Relaxed surfaces of NiPtO2 (R-3m)

Miller indices refer to the conventional cell with roughly a = 2.9 Å, c = 18.2 Å. A slab's termination, or an adsorbate's site, needn't be the most stable one. Unless it was free, the lattice is the bulk crystal's, which may come from another functional.

A (01-18) slab (6 Ni, 12 O and 6 Pt atoms, net moment 6.2 μB), relaxed in r2SCAN:
24
Lattice="2.8681 0 0 0 8.921 0 0 0 22.9423" pbc="T T F"
O 0 7.546 7.127
Ni 1.434 8.749 7.348
O 0 1.037 7.463
Pt 1.434 3.948 7.55
O 1.434 5.51 8.688
Ni 0 6.853 8.898
Pt 0 2.216 9.069
O 1.434 8.095 9.231
O 0 3.597 10.484
Ni 1.434 4.929 10.59
Pt 1.434 0.469 10.709
O 0 6.238 10.743
O 1.434 1.782 12.2
Pt 0 7.551 12.233
Ni 0 3.091 12.352
O 1.434 4.423 12.458
O 0 8.846 13.711
Pt 1.434 5.805 13.873
Ni 1.434 1.167 14.044
O 0 2.51 14.255
Pt 0 4.072 15.393
O 1.434 6.983 15.479
Ni 0 8.192 15.595
O 1.434 0.474 15.815

A (01-18) slab with H2O added as an adsorbate (2 H, 18 Ni, 37 O and 18 Pt atoms, net moment 18.9 μB), relaxed in r2SCAN with the first 36 atoms held:
75
Lattice="8.6044 0 0 0 8.921 0 0 0 22.9423" pbc="T T F"
O 0 7.546 5.877
O 2.868 7.546 5.877
O 5.736 7.546 5.877
Ni 1.434 8.749 6.098
Ni 4.302 8.749 6.098
Ni 7.17 8.749 6.098
O 0 1.037 6.213
O 2.868 1.037 6.213
O 5.736 1.037 6.213
Pt 1.434 3.948 6.3
Pt 4.302 3.948 6.3
Pt 7.17 3.948 6.3
O 1.434 5.51 7.438
O 4.302 5.51 7.438
O 7.17 5.51 7.438
Ni 0 6.853 7.648
Ni 2.868 6.853 7.648
Ni 5.736 6.853 7.648
Pt 0 2.216 7.819
Pt 2.868 2.216 7.819
Pt 5.736 2.216 7.819
O 1.434 8.095 7.981
O 4.302 8.095 7.981
O 7.17 8.095 7.981
O 0 3.597 9.234
O 2.868 3.597 9.234
O 5.736 3.597 9.234
Ni 1.434 4.929 9.34
Ni 4.302 4.929 9.34
Ni 7.17 4.929 9.34
Pt 1.434 0.469 9.459
Pt 4.302 0.469 9.459
Pt 7.17 0.469 9.459
O 0 6.238 9.493
O 2.868 6.238 9.493
O 5.736 6.238 9.493
O 1.432 1.787 10.935
O 4.302 1.78 10.942
O 7.172 1.787 10.935
Pt 0 7.546 10.986
Pt 2.864 7.545 10.988
Pt 5.74 7.545 10.988
Ni 0 3.095 11.092
Ni 2.869 3.094 11.099
Ni 5.736 3.094 11.099
O 1.425 4.418 11.228
O 4.302 4.432 11.216
O 7.18 4.418 11.228
O 0 8.847 12.457
O 2.865 8.84 12.464
O 5.739 8.84 12.464
Pt 4.302 5.814 12.632
Pt 1.424 5.776 12.661
Pt 7.181 5.776 12.661
Ni 1.432 1.176 12.78
Ni 4.302 1.162 12.781
Ni 7.172 1.176 12.78
O 0 2.532 12.946
O 2.87 2.499 12.989
O 5.734 2.499 12.989
Pt 2.913 4.038 14.153
Pt 5.691 4.038 14.153
O 4.302 7.002 14.24
Pt 0 3.961 14.251
O 1.439 7.002 14.263
O 7.165 7.002 14.263
Ni 0 8.239 14.345
Ni 2.874 8.218 14.355
Ni 5.731 8.218 14.355
O 1.435 0.505 14.568
O 4.302 0.495 14.565
O 7.169 0.505 14.568
H 0.76 5.974 15.457
H 7.844 5.974 15.457
O 0 5.401 15.745

A (01-18) slab with NH3 added as an adsorbate (3 H, 1 N, 18 Ni, 36 O and 18 Pt atoms, net moment 18.9 μB), relaxed in r2SCAN with the first 36 atoms held:
76
Lattice="8.6044 0 0 0 8.921 0 0 0 22.9423" pbc="T T F"
O 0 7.546 5.877
O 2.868 7.546 5.877
O 5.736 7.546 5.877
Ni 1.434 8.749 6.098
Ni 4.302 8.749 6.098
Ni 7.17 8.749 6.098
O 0 1.037 6.213
O 2.868 1.037 6.213
O 5.736 1.037 6.213
Pt 1.434 3.948 6.3
Pt 4.302 3.948 6.3
Pt 7.17 3.948 6.3
O 1.434 5.51 7.438
O 4.302 5.51 7.438
O 7.17 5.51 7.438
Ni 0 6.853 7.648
Ni 2.868 6.853 7.648
Ni 5.736 6.853 7.648
Pt 0 2.216 7.819
Pt 2.868 2.216 7.819
Pt 5.736 2.216 7.819
O 1.434 8.095 7.981
O 4.302 8.095 7.981
O 7.17 8.095 7.981
O 0 3.597 9.234
O 2.868 3.597 9.234
O 5.736 3.597 9.234
Ni 1.434 4.929 9.34
Ni 4.302 4.929 9.34
Ni 7.17 4.929 9.34
Pt 1.434 0.469 9.459
Pt 4.302 0.469 9.459
Pt 7.17 0.469 9.459
O 0 6.238 9.493
O 2.868 6.238 9.493
O 5.736 6.238 9.493
O 1.431 1.789 10.932
O 4.302 1.781 10.943
O 7.173 1.789 10.931
Pt 0 7.546 10.985
Pt 2.865 7.547 10.986
Pt 5.74 7.547 10.986
Ni 0 3.095 11.088
Ni 2.868 3.095 11.1
Ni 5.736 3.095 11.1
O 1.419 4.416 11.232
O 4.302 4.432 11.214
O 7.185 4.416 11.232
O 0 8.85 12.454
O 2.866 8.845 12.459
O 5.739 8.846 12.459
Pt 4.302 5.814 12.629
Pt 1.416 5.778 12.668
Pt 7.188 5.778 12.667
Ni 1.429 1.178 12.777
Ni 4.302 1.163 12.781
Ni 7.175 1.178 12.777
O -0.001 2.533 12.928
O 2.869 2.492 12.994
O 5.735 2.492 12.994
Pt 2.91 4.043 14.145
Pt 5.695 4.043 14.145
O 1.443 7.01 14.249
O 4.302 7.003 14.235
O 7.162 7.011 14.248
Pt 8.603 3.938 14.285
Ni 0 8.229 14.338
Ni 2.871 8.219 14.343
Ni 5.733 8.219 14.343
O 1.432 0.502 14.569
O 4.302 0.495 14.565
O 7.172 0.502 14.569
H 0.812 5.882 15.738
H 7.788 5.879 15.743
N -0.001 5.271 15.851
H 0.003 4.822 16.759
